Relaxed point defects in GeMgO3 (C2/m)

Each is one defect in a periodic cell, named by the atoms that it adds and removes. Nearby atoms may have rearranged, and its site needn't be the most stable one. Unless it was free, the lattice is the bulk crystal's, which may come from another functional.

O in place of one Mg atom (Ge16Mg15O49, charge +2), loosely relaxed in r2SCAN:
80
Lattice="7.5051 1.5138 -5.6739 -6.3177 7.5689 0.007 5.1302 7.5689 5.6598" pbc="T T T"
O 3.01 6.053 -5.173
Ge 6.101 1.514 -4.519
Ge 6.101 4.551 -4.521
O 7.073 3.033 -4.267
O 0.73 7.541 -4.268
Mg 2.87 4.55 -3.869
Mg 2.85 7.574 -3.859
Mg 2.857 10.587 -3.848
O 4.865 4.541 -3.272
O 4.808 7.476 -3.33
O 4.891 1.518 -3.244
O 2.479 9.079 -2.499
O 2.663 3.028 -2.442
O 2.672 6.063 -2.42
O 2.669 12.107 -2.413
Mg 4.705 6.082 -1.922
Mg 4.7 12.092 -1.935
Mg 4.668 3.057 -1.836
Mg -1.645 7.566 -1.828
O 0.468 4.531 -1.474
O 6.893 9.072 -1.472
O 6.762 12.067 -1.461
O 6.78 6.089 -1.427
O 0.418 7.536 -1.438
O 0.415 10.641 -1.429
Ge 1.45 3.021 -1.167
Ge 1.435 6.047 -1.171
Ge 7.826 7.569 -1.157
Ge 1.33 9.088 -1.175
Ge 7.802 10.591 -1.166
Ge 1.435 12.129 -1.163
O 4.549 9.076 -1.106
O 4.417 4.632 -0.572
O 4.454 13.527 -0.563
O -1.871 6.069 -0.527
O -1.853 9.097 -0.545
O 10.76 9.054 -0.526
O 4.214 7.854 -0.417
O 4.214 10.294 -0.414
O 1.876 3.031 0.507
O 1.919 6.077 0.497
O 8.257 7.547 0.521
O -4.44 7.569 0.504
O 1.824 9.079 0.495
O 8.223 10.604 0.514
O 1.932 12.091 0.501
Ge 4.857 4.535 1.095
Ge -1.447 9.088 1.143
Ge 4.862 13.622 1.115
Ge -1.437 6.062 1.155
O 5.863 6.08 1.315
Ge 4.944 7.59 1.307
Ge 4.943 10.561 1.313
O 5.858 12.071 1.335
O -0.429 4.554 1.422
O -0.466 7.578 1.439
O 5.942 9.075 1.375
O -0.458 10.621 1.391
Mg 1.651 4.546 1.8
Mg 1.617 7.565 1.821
Mg 8.061 9.079 1.796
Mg 1.616 10.6 1.808
Mg 1.681 13.608 1.807
O -2.692 9.181 2.343
O 3.673 4.577 2.381
O 3.657 7.589 2.447
O 3.651 10.571 2.449
O 3.676 13.592 2.404
O 1.519 6.036 3.231
O 1.507 9.098 3.23
O 1.459 12.102 3.234
O 1.476 15.13 3.222
Mg 3.488 6.024 3.865
Mg 3.466 9.077 3.911
Mg 3.469 12.119 3.87
O 5.598 9.078 4.17
O -0.731 13.624 4.166
Ge 0.218 12.093 4.483
Ge 0.257 15.128 4.491
O 3.254 10.608 5.148

O in place of one Mg atom (Ge16Mg15O49, charge -2), loosely relaxed in r2SCAN:
80
Lattice="7.5051 1.5138 -5.6739 -6.3177 7.5689 0.007 5.1302 7.5689 5.6598" pbc="T T T"
O 3.083 5.977 -5.178
Ge 6.058 4.599 -4.531
O 7.137 3.218 -4.284
O 0.785 7.291 -4.295
Ge 0.183 9.049 -4.288
Mg 2.846 7.507 -3.902
Mg 2.849 4.515 -3.839
Mg 2.884 10.596 -3.845
O 4.767 7.466 -3.363
O 4.854 4.547 -3.252
O 5.059 1.496 -3.232
O 1.864 9.017 -2.973
O 2.734 2.994 -2.442
O 2.665 6.015 -2.421
O 9.011 7.598 -2.381
O 2.655 12.195 -2.447
Mg 4.684 12.078 -1.948
Mg 4.785 3.033 -1.839
Mg 4.674 6.139 -1.833
Mg -1.516 7.57 -1.825
O 0.516 4.535 -1.486
O 6.769 12.074 -1.457
O 6.785 6.089 -1.418
O 6.788 9.083 -1.391
O 3.39 9.819 -1.42
O 0.508 10.655 -1.369
O 0.534 7.578 -1.332
Ge 1.508 3.035 -1.174
Ge 1.6 9.159 -1.167
Ge 1.475 6.072 -1.124
Ge 7.757 7.6 -1.14
Ge 7.752 10.564 -1.14
Ge 1.475 12.152 -1.143
O 4.472 4.534 -0.556
O -1.819 6.072 -0.554
O -1.803 9.083 -0.566
O 4.406 13.539 -0.606
O 4.174 10.696 -0.501
O 4.221 7.42 -0.426
O 11.087 9.056 -0.346
O 1.929 3.055 0.493
O 8.268 7.549 0.519
O -4.455 7.551 0.461
O 8.229 10.588 0.527
O 1.917 12.128 0.537
O 1.861 6.03 0.562
O 1.775 9.072 0.586
Ge 4.887 4.534 1.12
Ge -1.398 9.102 1.116
Ge 4.817 13.508 1.071
Ge -1.468 6.087 1.151
Ge 4.819 7.479 1.157
Ge 4.815 10.443 1.175
O 5.783 11.953 1.3
O -0.456 4.589 1.421
O 5.891 6.028 1.437
O 5.841 8.998 1.361
O -0.423 10.625 1.437
O -0.472 7.574 1.475
Mg 1.64 4.551 1.821
Mg 1.643 7.562 1.84
Mg 8.161 9.065 1.792
Mg 1.632 10.586 1.831
Mg 1.649 13.62 1.821
O -2.672 9.239 2.265
O 3.678 4.594 2.396
O 3.661 13.566 2.397
O 3.678 7.566 2.507
O 3.636 10.531 2.456
O 1.49 12.09 3.241
O 1.535 15.142 3.218
O 1.509 9.066 3.309
Mg 3.514 12.107 3.846
Mg 3.518 6.067 3.931
Mg 3.514 9.038 3.975
O 5.652 9.106 4.149
O -0.675 13.594 4.173
Ge 0.272 15.136 4.45
Ge 0.26 12.07 4.495
O 3.232 10.635 5.129

O in place of one Mg atom (Ge16Mg15O49, charge -4), loosely relaxed in r2SCAN:
80
Lattice="7.5051 1.5138 -5.6739 -6.3177 7.5689 0.007 5.1302 7.5689 5.6598" pbc="T T T"
O 3.135 6.01 -5.165
Ge 6.04 4.613 -4.543
O 7.081 3.228 -4.402
Ge 0.086 8.982 -4.356
Mg 2.77 7.524 -3.874
Mg 2.875 4.551 -3.81
Mg 2.872 10.464 -3.682
O 4.75 7.439 -3.386
O 4.962 1.483 -3.283
O 4.854 4.561 -3.236
O 1.491 8.93 -3.202
O 2.628 12.188 -2.458
O 2.74 2.997 -2.399
O 2.686 6.041 -2.38
Mg 4.8 3.023 -1.852
Mg -1.494 7.554 -1.882
Mg 4.611 11.977 -1.861
Mg 4.69 6.159 -1.821
O 3.224 9.583 -1.797
O 0.51 4.498 -1.365
O 6.797 6.092 -1.445
O 6.808 9.098 -1.392
O 0.485 10.645 -1.422
O 6.781 12.107 -1.421
O 0.518 7.528 -1.348
Ge 1.645 9.131 -1.286
Ge 7.765 7.6 -1.158
Ge 1.455 12.12 -1.156
Ge 1.537 3.013 -1.103
Ge 1.466 6.051 -1.111
Ge 7.756 10.586 -1.139
O 4.282 13.607 -0.688
O -1.815 6.075 -0.587
O -1.782 9.07 -0.585
O 4.504 4.538 -0.545
O 4.352 7.449 -0.414
O 10.982 9.068 -0.408
O 4.353 11.183 -0.097
O -4.329 7.54 0.488
O 8.222 7.557 0.515
O 1.71 9.065 0.518
O 8.216 10.61 0.536
O 1.813 12.14 0.537
O 1.972 3.008 0.555
O 1.911 6.019 0.564
Ge 4.791 13.331 0.957
Ge 4.907 4.542 1.141
Ge -1.495 6.089 1.127
Ge -1.377 9.115 1.101
Ge 4.877 7.531 1.185
O 5.829 14.75 1.164
Ge 4.993 10.547 1.333
O -0.462 4.604 1.401
O -0.399 10.632 1.437
O 5.898 6.04 1.487
O -0.483 7.562 1.46
O 5.93 9.016 1.457
O 5.975 12.052 1.641
Mg 1.655 4.534 1.829
Mg 1.646 7.581 1.796
Mg 8.111 9.07 1.796
Mg 1.703 10.57 1.775
Mg 1.658 13.618 1.816
O -2.627 9.27 2.265
O 3.653 13.498 2.333
O 3.689 4.594 2.404
O 3.685 7.592 2.492
O 3.709 10.507 2.545
O 1.492 12.086 3.233
O 1.556 15.13 3.226
O 1.491 6.106 3.252
O 1.5 9.082 3.289
Mg 3.519 12.101 3.832
Mg 3.522 6.078 3.897
Mg 3.508 9.064 3.984
O 5.683 9.085 4.202
O -0.646 13.62 4.197
Ge 0.288 12.088 4.514
Ge 0.333 15.134 4.496
O 3.142 10.669 5.133

O in place of one Mg atom (Ge16Mg15O49, charge +1, atomic moments summing to 0.9 μB), loosely relaxed in r2SCAN:
80
Lattice="7.5051 1.5138 -5.6739 -6.3177 7.5689 0.007 5.1302 7.5689 5.6598" pbc="T T T"
O 2.999 6.049 -5.17
Ge 6.102 1.515 -4.519
Ge 6.102 4.553 -4.524
O 7.072 3.031 -4.26
O 0.728 7.542 -4.263
Mg 2.872 4.551 -3.868
Mg 2.866 7.576 -3.858
Mg 2.871 10.588 -3.853
O 4.866 4.527 -3.275
O 4.81 7.477 -3.32
O 4.891 1.511 -3.244
O 2.474 9.085 -2.496
O 2.66 3.026 -2.445
O 2.668 6.063 -2.422
O 2.67 12.11 -2.409
Mg 4.709 6.079 -1.942
Mg 4.706 12.094 -1.948
Mg 4.67 3.053 -1.834
Mg -1.642 7.564 -1.812
O 0.471 4.532 -1.48
O 6.766 12.065 -1.463
O 6.782 6.091 -1.425
O 0.424 7.538 -1.442
O 6.895 9.071 -1.45
O 0.419 10.647 -1.429
Ge 1.451 3.021 -1.164
Ge 1.437 6.049 -1.166
Ge 7.826 7.572 -1.156
Ge 1.325 9.09 -1.16
Ge 7.803 10.588 -1.162
Ge 1.436 12.132 -1.157
O 4.544 9.079 -1.117
O 4.423 4.638 -0.579
O 4.464 13.527 -0.567
O -1.871 6.063 -0.528
O -1.845 9.103 -0.548
O 10.765 9.052 -0.526
O 4.22 7.847 -0.425
O 4.222 10.304 -0.419
O 1.875 3.035 0.505
O 1.925 6.079 0.497
O 8.259 7.543 0.523
O -4.453 7.568 0.507
O 1.826 9.084 0.5
O 8.221 10.604 0.517
O 1.931 12.094 0.506
Ge 4.854 4.531 1.089
Ge -1.458 9.081 1.143
Ge 4.864 13.624 1.113
Ge -1.453 6.063 1.156
O 5.859 6.081 1.316
Ge 4.937 7.588 1.299
Ge 4.938 10.561 1.309
O 5.853 12.069 1.337
O -0.432 4.553 1.422
O -0.468 7.576 1.428
O 5.935 9.073 1.378
O -0.463 10.623 1.39
Mg 1.644 4.547 1.793
Mg 1.6 7.566 1.812
Mg 8.062 9.078 1.797
Mg 1.607 10.597 1.806
Mg 1.68 13.607 1.81
O 3.672 4.585 2.378
O 3.653 7.591 2.443
O -2.69 9.182 2.35
O 3.649 10.572 2.448
O 3.676 13.589 2.402
O 1.521 6.036 3.234
O 1.508 9.099 3.233
O 1.457 12.101 3.233
O 1.475 15.13 3.22
Mg 3.491 6.026 3.862
Mg 3.467 9.076 3.912
Mg 3.47 12.121 3.879
O 5.601 9.076 4.165
O -0.728 13.624 4.16
Ge 0.22 12.092 4.489
Ge 0.261 15.128 4.498
O 3.259 10.603 5.146

O in place of one Mg atom (Ge16Mg15O49, charge -1, atomic moments summing to 0.9 μB), loosely relaxed in r2SCAN:
80
Lattice="7.5051 1.5138 -5.6739 -6.3177 7.5689 0.007 5.1302 7.5689 5.6598" pbc="T T T"
O 3.026 6.045 -5.163
Ge 6.129 1.511 -4.51
Ge 6.073 4.554 -4.528
O 7.056 3.05 -4.268
O 0.728 7.53 -4.264
Mg 2.869 4.552 -3.846
Mg 2.865 7.574 -3.844
Mg 2.881 10.556 -3.84
O 4.795 7.427 -3.365
O 4.886 1.504 -3.264
O 4.855 4.522 -3.264
O 2.335 9.056 -2.624
O 2.665 3.004 -2.436
O 2.649 6.028 -2.423
O 9.003 7.548 -2.428
O 2.692 12.102 -2.402
Mg 4.747 12.119 -1.966
Mg 4.685 6.128 -1.856
Mg 4.702 3.037 -1.839
Mg -1.614 7.554 -1.828
O 0.467 4.512 -1.46
O 6.803 12.096 -1.481
O 6.8 6.061 -1.436
O 0.427 7.517 -1.416
O 6.84 9.074 -1.423
O 0.442 10.635 -1.411
Ge 1.457 3.014 -1.153
Ge 1.438 6.038 -1.153
Ge 7.774 7.583 -1.161
Ge 1.389 9.069 -1.177
Ge 7.767 10.571 -1.165
Ge 1.453 12.113 -1.153
O 3.991 9.622 -1
O 4.44 4.552 -0.565
O -1.818 9.08 -0.57
O 4.494 13.571 -0.575
O -1.848 6.049 -0.549
O 4.329 7.457 -0.462
O 10.79 9.062 -0.52
O 4.636 10.738 -0.455
O 1.865 3.015 0.517
O 1.845 6.029 0.526
O 8.249 7.54 0.511
O -4.433 7.557 0.484
O 1.762 9.064 0.518
O 8.188 10.61 0.521
O 1.94 12.092 0.512
Ge 4.886 4.54 1.102
Ge -1.456 6.05 1.144
Ge -1.425 9.088 1.12
Ge 4.876 13.612 1.108
Ge 4.864 7.526 1.152
Ge 4.974 10.579 1.309
O -0.438 4.535 1.417
O 5.887 6.036 1.431
O -0.476 7.561 1.439
O 5.878 9.044 1.42
O -0.435 10.619 1.405
O 5.887 12.108 1.439
Mg 1.637 4.524 1.81
Mg 1.62 7.551 1.812
Mg 8.022 9.066 1.784
Mg 1.616 10.584 1.801
Mg 1.659 13.606 1.8
O -2.681 9.239 2.285
O 3.668 4.59 2.371
O 3.666 7.58 2.439
O 3.655 10.57 2.431
O 3.671 13.59 2.385
O 1.496 9.088 3.248
O 1.488 12.101 3.238
O 1.492 15.128 3.218
Mg 3.495 6.05 3.836
Mg 3.474 9.06 3.875
Mg 3.489 12.108 3.858
O 5.602 9.076 4.187
O -0.714 13.617 4.189
Ge 0.254 12.101 4.495
Ge 0.266 15.13 4.481
O 3.246 10.595 5.132

O in place of one Mg atom (Ge16Mg15O49, charge -3, atomic moments summing to 0.9 μB), loosely relaxed in r2SCAN:
80
Lattice="7.5051 1.5138 -5.6739 -6.3177 7.5689 0.007 5.1302 7.5689 5.6598" pbc="T T T"
O 3.118 5.995 -5.176
Ge 6.032 4.63 -4.542
O 0.757 7.274 -4.41
O 7.1 3.256 -4.332
Ge 0.141 9.054 -4.31
Mg 2.799 7.516 -3.903
Mg 2.844 4.538 -3.828
Mg 2.871 10.557 -3.775
O 4.742 7.47 -3.367
O 5.008 1.502 -3.255
O 4.837 4.57 -3.248
O 1.621 8.979 -3.109
O 2.728 3.005 -2.418
O 2.665 6.043 -2.4
O 9.024 7.595 -2.388
O 2.653 12.195 -2.447
Mg 4.67 11.996 -1.877
Mg 4.77 3.046 -1.846
Mg 4.677 6.161 -1.817
Mg -1.533 7.568 -1.846
O 3.168 9.64 -1.722
O 6.796 12.094 -1.455
O 0.509 4.518 -1.419
O 6.797 6.078 -1.419
O 6.815 9.066 -1.402
O 0.47 10.666 -1.391
O 0.499 7.532 -1.348
Ge 1.526 9.129 -1.219
Ge 1.515 3.023 -1.135
Ge 1.47 6.055 -1.108
Ge 7.774 7.585 -1.143
Ge 7.744 10.565 -1.141
Ge 1.48 12.128 -1.147
O -1.835 6.074 -0.564
O -1.782 9.087 -0.576
O 4.372 13.524 -0.61
O 4.463 4.545 -0.542
O 4.288 7.438 -0.402
O 11.05 9.073 -0.371
O 4.469 10.708 -0.418
O 1.945 3.04 0.527
O 8.268 7.544 0.521
O -4.39 7.554 0.476
O 1.696 9.061 0.548
O 8.207 10.599 0.532
O 1.923 12.119 0.53
O 1.883 6.028 0.571
Ge 4.886 4.549 1.137
Ge -1.497 6.103 1.146
Ge -1.38 9.119 1.11
Ge 4.823 13.47 1.06
Ge 4.87 7.524 1.184
Ge 4.933 10.505 1.203
O -0.471 4.614 1.418
O -0.409 10.643 1.431
O 5.904 6.032 1.458
O -0.48 7.572 1.468
O 5.916 9.004 1.462
O 5.883 12.036 1.487
Mg 1.654 4.544 1.835
Mg 1.652 7.569 1.831
Mg 8.116 9.066 1.794
Mg 1.679 10.574 1.804
Mg 1.658 13.613 1.816
O -2.656 9.253 2.254
O 3.686 4.587 2.419
O 3.659 13.562 2.388
O 3.69 7.572 2.505
O 3.691 10.53 2.461
O 1.505 12.089 3.228
O 1.539 15.137 3.226
O 1.508 9.07 3.304
Mg 3.522 12.106 3.831
Mg 3.526 6.055 3.937
Mg 3.518 9.055 3.963
O 5.66 9.097 4.194
O -0.655 13.6 4.187
Ge 0.288 12.074 4.497
Ge 0.295 15.135 4.476
O 3.19 10.655 5.119

O in place of one Ge atom (Ge15Mg16O49, charge +2, atomic moments summing to 1.7 μB), loosely relaxed in r2SCAN:
80
Lattice="7.5051 1.5138 -5.6739 -6.3177 7.5689 0.007 5.1302 7.5689 5.6598" pbc="T T T"
O 3.072 6.044 -5.158
Ge 6.052 1.519 -4.474
Ge 6.037 4.55 -4.515
O 7.016 3.043 -4.11
O 0.696 7.564 -4.089
Mg 2.809 4.532 -3.878
Mg 2.819 7.502 -3.882
Mg 2.826 10.669 -3.893
O 4.791 1.514 -3.259
O 4.787 4.584 -3.284
O 4.821 7.623 -3.257
O 2.621 3.03 -2.448
O 2.655 6.078 -2.411
O 9.02 7.553 -2.407
O 2.661 12.091 -2.417
O 2.728 9.089 -2.097
Mg 4.572 3.012 -1.869
Mg -1.757 7.58 -1.854
Mg 4.699 6.067 -1.843
Mg 4.843 9.092 -1.772
Mg 4.684 12.118 -1.821
O 6.799 6.154 -1.45
O 0.222 7.27 -1.508
O 6.849 9.112 -1.484
O 0.219 10.911 -1.497
O 6.791 12.117 -1.488
O 0.448 4.462 -1.435
Ge 1.43 2.974 -1.159
Ge 1.426 5.959 -1.169
Ge 7.796 10.632 -1.193
Ge 1.431 12.21 -1.172
Ge 7.807 7.615 -1.133
O 1.794 9.09 -1.098
O 4.49 4.531 -0.541
O -1.869 6.068 -0.515
O 4.507 7.563 -0.529
O -1.972 9.079 -0.537
O 10.811 9.08 -0.505
O 4.514 10.608 -0.528
O 4.46 13.628 -0.515
O 2.303 9.091 0.112
O 1.896 3.056 0.506
O 1.856 6.091 0.502
O 8.207 7.571 0.54
O 8.205 10.601 0.481
O 1.841 12.079 0.504
O -4.532 7.563 0.605
Ge -1.481 9.074 1.115
Ge 4.905 4.518 1.152
Ge -1.434 6.068 1.17
Ge 4.902 7.557 1.158
Ge 4.902 10.603 1.162
Ge 4.852 13.623 1.168
O -0.476 4.551 1.448
O 5.862 6.036 1.444
O -0.436 7.591 1.381
O 5.859 9.08 1.445
O -0.439 10.553 1.385
O 5.852 12.123 1.455
Mg 1.647 4.546 1.81
Mg 7.933 9.09 1.793
Mg 1.615 13.629 1.823
Mg 1.619 7.495 1.88
Mg 1.617 10.673 1.876
O 3.668 4.526 2.397
O 3.633 7.574 2.378
O -2.682 9.056 2.414
O 3.624 10.569 2.371
O 3.597 13.588 2.395
O 1.482 9.089 3.162
O 1.474 12.126 3.261
O 1.417 15.13 3.271
Mg 3.502 9.07 3.845
Mg 3.497 12.096 3.842
Mg 3.511 6.051 3.859
O 5.571 9.051 4.257
O -0.745 13.614 4.259
Ge 0.24 12.114 4.511
Ge 0.225 15.119 4.562
O 3.265 10.579 5.137

O in place of one Ge atom (Ge15Mg16O49, charge -2), loosely relaxed in r2SCAN:
80
Lattice="7.5051 1.5138 -5.6739 -6.3177 7.5689 0.007 5.1302 7.5689 5.6598" pbc="T T T"
O 2.993 6.073 -5.109
Ge 6.063 1.531 -4.483
Ge 6.04 4.556 -4.531
O 7.031 3.054 -4.271
O 0.722 7.595 -4.21
Mg 2.803 4.556 -3.821
Mg 2.803 7.571 -3.729
Mg 2.769 10.613 -3.715
O 4.789 1.515 -3.282
O 4.789 4.581 -3.306
O 4.858 7.591 -3.245
O 2.669 3.019 -2.412
O 2.673 6.048 -2.382
O 2.694 12.158 -2.388
O 2.782 9.086 -2.175
Mg 4.71 3.026 -1.816
Mg 4.69 6.042 -1.82
Mg -1.696 7.546 -1.82
Mg 4.752 9.085 -1.775
Mg 4.681 12.129 -1.812
O 0.292 10.784 -1.559
O 6.795 6.091 -1.48
O 0.134 7.197 -1.531
O 6.834 9.096 -1.491
O 6.816 12.132 -1.479
O 0.48 4.476 -1.39
Ge 7.77 7.557 -1.173
Ge 7.781 10.616 -1.205
Ge 1.372 12.039 -1.191
Ge 1.483 3.029 -1.102
Ge 1.388 6.125 -1.149
O 1.899 8.664 -0.955
O 4.343 4.554 -0.511
O -2.121 6.005 -0.495
O 4.604 7.549 -0.525
O -2.042 9.069 -0.53
O 10.771 9.095 -0.515
O 4.616 10.632 -0.525
O 4.511 13.642 -0.506
O 2.312 9.066 0.389
O 1.903 6.04 0.526
O 8.16 7.588 0.517
O 8.163 10.617 0.487
O 1.873 12.129 0.486
O 1.886 2.995 0.583
O -4.513 7.578 0.641
Ge 4.876 4.522 1.127
Ge -1.479 6.064 1.111
Ge -1.484 9.071 1.101
Ge 4.908 7.562 1.163
Ge 4.91 10.609 1.166
Ge 4.88 13.649 1.187
O -0.481 4.559 1.396
O -0.468 7.574 1.366
O -0.464 10.56 1.384
O 5.858 6.025 1.453
O 5.866 9.087 1.478
O 5.853 12.135 1.496
Mg 1.693 7.562 1.747
Mg 1.669 10.599 1.7
Mg 1.651 4.548 1.824
Mg 7.949 9.095 1.811
Mg 1.616 13.608 1.786
O 3.57 13.583 2.348
O 3.69 4.54 2.429
O 3.695 7.56 2.437
O -2.649 9.072 2.43
O 3.659 10.588 2.401
O 1.487 9.088 3.168
O 1.471 12.091 3.232
O 1.512 6.079 3.253
O 1.44 15.131 3.268
Mg 3.515 9.086 3.849
Mg 3.524 12.13 3.842
Mg 3.516 6.061 3.866
O 5.62 9.08 4.267
O -0.697 13.643 4.257
Ge 0.283 12.128 4.53
Ge 0.276 15.147 4.596
O 3.221 10.597 5.123

O in place of one Ge atom (Ge15Mg16O49, charge -4), loosely relaxed in r2SCAN:
80
Lattice="7.5051 1.5138 -5.6739 -6.3177 7.5689 0.007 5.1302 7.5689 5.6598" pbc="T T T"
O 2.93 6.075 -5.127
Ge 6.034 4.583 -4.462
Ge 6.116 1.53 -4.438
O 7.033 3.089 -4.283
O 0.697 7.538 -4.24
Mg 2.878 10.606 -3.944
Mg 2.72 4.56 -3.837
Mg 2.752 7.645 -3.811
O 4.777 1.529 -3.306
O 4.726 4.577 -3.305
O 4.807 7.604 -3.286
O 2.594 9.219 -2.702
O 2.623 3.017 -2.449
O 2.647 6.076 -2.406
O 8.997 7.579 -2.412
O 2.736 11.987 -2.375
Mg 4.706 12.116 -1.876
Mg 4.655 3.042 -1.845
Mg 4.705 6.041 -1.826
Mg -1.644 7.582 -1.847
Mg 4.337 9.078 -1.801
O 6.654 6.126 -1.558
O 0.239 7.412 -1.468
O 6.748 9.073 -1.515
O 0.182 10.753 -1.518
O 6.804 12.144 -1.531
O 0.478 4.588 -1.389
Ge 1.424 3.091 -1.162
Ge 7.648 7.472 -1.233
Ge 7.656 10.566 -1.177
Ge 1.404 6.221 -1.137
Ge 1.812 11.029 -1.135
O -2.038 9.084 -0.552
O 4.687 10.641 -0.581
O 4.24 4.536 -0.527
O -2.028 6.082 -0.487
O 4.418 7.52 -0.52
O 10.812 9.092 -0.471
O 2.431 9.334 -0.531
O 4.511 13.609 -0.541
O -4.466 7.56 0.418
O 8.159 7.577 0.443
O 1.84 3.07 0.519
O 8.109 10.625 0.492
O 2.018 11.897 0.466
O 1.895 6.111 0.554
O 2.794 9.299 0.936
Ge 4.871 4.521 1.073
Ge 4.829 7.544 1.147
Ge -1.412 9.094 1.057
Ge 4.637 10.503 1.15
Ge -1.461 6.108 1.153
Ge 4.867 13.582 1.155
O -0.475 4.589 1.394
O 5.851 6.021 1.382
O -0.406 7.602 1.372
O 5.768 9.066 1.442
O -0.408 10.595 1.362
O 5.747 12.042 1.461
Mg 1.652 13.549 1.612
Mg 7.912 9.076 1.736
Mg 1.608 4.535 1.874
Mg 1.731 7.58 1.858
Mg 1.69 10.648 1.964
O -2.588 9.117 2.35
O 3.574 13.616 2.349
O 3.682 4.533 2.389
O 3.721 7.509 2.527
O 3.732 10.679 2.661
O 1.437 15.131 3.14
O 1.455 9.082 3.275
O 1.473 12.166 3.263
Mg 3.467 6.049 3.898
Mg 3.493 9.107 3.949
Mg 3.537 12.191 3.916
O 5.589 9.123 4.213
O -0.741 13.634 4.171
Ge 0.241 15.16 4.421
Ge 0.235 12.141 4.514
O 3.198 10.652 5.196

O in place of one Ge atom (Ge15Mg16O49, charge +1, atomic moments summing to 0.8 μB), loosely relaxed in r2SCAN:
80
Lattice="7.5051 1.5138 -5.6739 -6.3177 7.5689 0.007 5.1302 7.5689 5.6598" pbc="T T T"
O 3.066 6.062 -5.149
Ge 6.062 1.521 -4.499
Ge 6.037 4.547 -4.52
O 7.021 3.042 -4.159
O 0.705 7.576 -4.14
Mg 2.807 4.544 -3.871
Mg 2.803 7.523 -3.85
Mg 2.813 10.642 -3.859
O 4.803 1.52 -3.273
O 4.785 4.581 -3.291
O 4.824 7.612 -3.263
O 2.63 3.031 -2.443
O 2.646 6.076 -2.393
O 9.016 7.561 -2.414
O 2.651 12.086 -2.4
O 2.708 9.08 -2.2
Mg 4.59 3.007 -1.875
Mg -1.726 7.591 -1.861
Mg 4.698 6.067 -1.844
Mg 4.792 9.091 -1.772
Mg 4.682 12.111 -1.814
O 6.803 6.138 -1.452
O 6.833 9.109 -1.478
O 6.798 12.123 -1.481
O 0.458 4.467 -1.422
O 0.174 10.918 -1.363
O 0.179 7.255 -1.33
O 1.721 9.073 -1.201
Ge 7.79 10.626 -1.205
Ge 1.44 2.981 -1.147
Ge 1.426 5.979 -1.133
Ge 7.797 7.608 -1.143
Ge 1.425 12.182 -1.142
O 4.511 4.525 -0.541
O -1.845 6.071 -0.524
O 4.526 7.555 -0.534
O -1.993 9.081 -0.531
O 10.792 9.087 -0.526
O 4.531 10.611 -0.53
O 4.472 13.632 -0.519
O 2.188 9.077 0.047
O 1.894 3.034 0.523
O 1.914 6.036 0.528
O 8.203 7.58 0.532
O 8.201 10.61 0.474
O 1.88 12.115 0.526
O -4.511 7.562 0.596
Ge 4.906 7.557 1.147
Ge -1.48 9.073 1.115
Ge 4.911 4.515 1.159
Ge -1.43 6.071 1.171
Ge 4.907 10.604 1.151
Ge 4.86 13.633 1.168
O -0.475 4.549 1.441
O -0.448 7.59 1.419
O -0.446 10.552 1.416
O 5.864 6.034 1.451
O 5.863 9.08 1.451
O 5.853 12.128 1.461
Mg 1.649 4.53 1.827
Mg 1.629 7.495 1.835
Mg 7.938 9.096 1.789
Mg 1.624 10.668 1.837
Mg 1.633 13.634 1.822
O 3.673 4.522 2.406
O 3.639 7.577 2.372
O -2.68 9.06 2.415
O 3.63 10.569 2.366
O 3.609 13.603 2.396
O 1.477 9.086 3.148
O 1.482 12.122 3.261
O 1.433 15.137 3.266
Mg 3.501 9.076 3.831
Mg 3.508 12.099 3.829
Mg 3.511 6.054 3.851
O -0.732 13.623 4.249
O 5.58 9.056 4.251
Ge 0.25 12.119 4.516
Ge 0.241 15.127 4.558
O 3.26 10.587 5.129

O in place of one Ge atom (Ge15Mg16O49, charge -1, atomic moments summing to 0.9 μB), loosely relaxed in r2SCAN:
80
Lattice="7.5051 1.5138 -5.6739 -6.3177 7.5689 0.007 5.1302 7.5689 5.6598" pbc="T T T"
O 3.017 6.056 -5.124
Ge 6.061 1.525 -4.501
Ge 6.041 4.545 -4.529
O 7.036 3.043 -4.264
O 0.722 7.586 -4.22
Mg 2.816 4.542 -3.832
Mg 2.784 7.527 -3.774
Mg 2.784 10.632 -3.772
O 4.808 1.511 -3.277
O 4.795 4.575 -3.297
O 4.823 7.603 -3.236
O 4.837 10.573 -3.239
O 2.665 3.016 -2.417
O 2.665 6.039 -2.385
O 9.017 7.575 -2.417
O 2.685 12.134 -2.389
O 2.748 9.089 -2.117
Mg 4.69 3.026 -1.817
Mg 4.678 6.042 -1.813
Mg -1.64 7.55 -1.808
Mg 4.789 9.084 -1.761
Mg 4.677 12.12 -1.809
O 6.791 6.106 -1.463
O 0.249 7.292 -1.495
O 6.844 9.093 -1.48
O 0.282 10.815 -1.544
O 6.813 12.119 -1.481
O 0.458 4.457 -1.405
Ge 1.377 6.054 -1.155
Ge 7.785 7.563 -1.155
Ge 7.792 10.613 -1.201
Ge 1.374 12.08 -1.18
Ge 1.473 3.007 -1.118
O 1.763 9.06 -1.037
O 4.35 4.554 -0.51
O -2.055 6.016 -0.497
O 4.573 7.556 -0.517
O -2.023 9.068 -0.524
O 10.765 9.086 -0.53
O 4.594 10.618 -0.519
O 4.498 13.633 -0.511
O 2.276 9.079 0.254
O 1.89 6.034 0.521
O 8.182 7.577 0.53
O 8.182 10.605 0.486
O 1.876 12.111 0.497
O 1.887 3.007 0.563
O -4.507 7.564 0.645
Ge 4.878 4.518 1.129
Ge -1.488 6.058 1.135
Ge -1.49 9.066 1.115
Ge 4.926 7.552 1.165
Ge 4.924 10.604 1.169
Ge 4.882 13.638 1.177
O -0.49 4.555 1.417
O -0.476 7.569 1.392
O -0.462 10.553 1.391
O 5.869 6.019 1.459
O 5.878 9.079 1.479
O 5.864 12.128 1.487
Mg 1.652 4.539 1.825
Mg 1.643 7.517 1.778
Mg 7.965 9.085 1.818
Mg 1.645 10.633 1.77
Mg 1.639 13.611 1.806
O 3.689 4.531 2.428
O 3.663 7.572 2.393
O 3.65 10.57 2.384
O 3.607 13.584 2.38
O 1.48 9.08 3.15
O 1.476 12.092 3.243
O 1.466 15.123 3.282
Mg 3.516 9.074 3.84
Mg 3.503 12.109 3.849
Mg 3.517 6.055 3.856
O 5.621 9.058 4.264
O -0.698 13.637 4.255
Ge 0.27 12.118 4.524
Ge 0.29 15.132 4.595
O 3.226 10.58 5.125
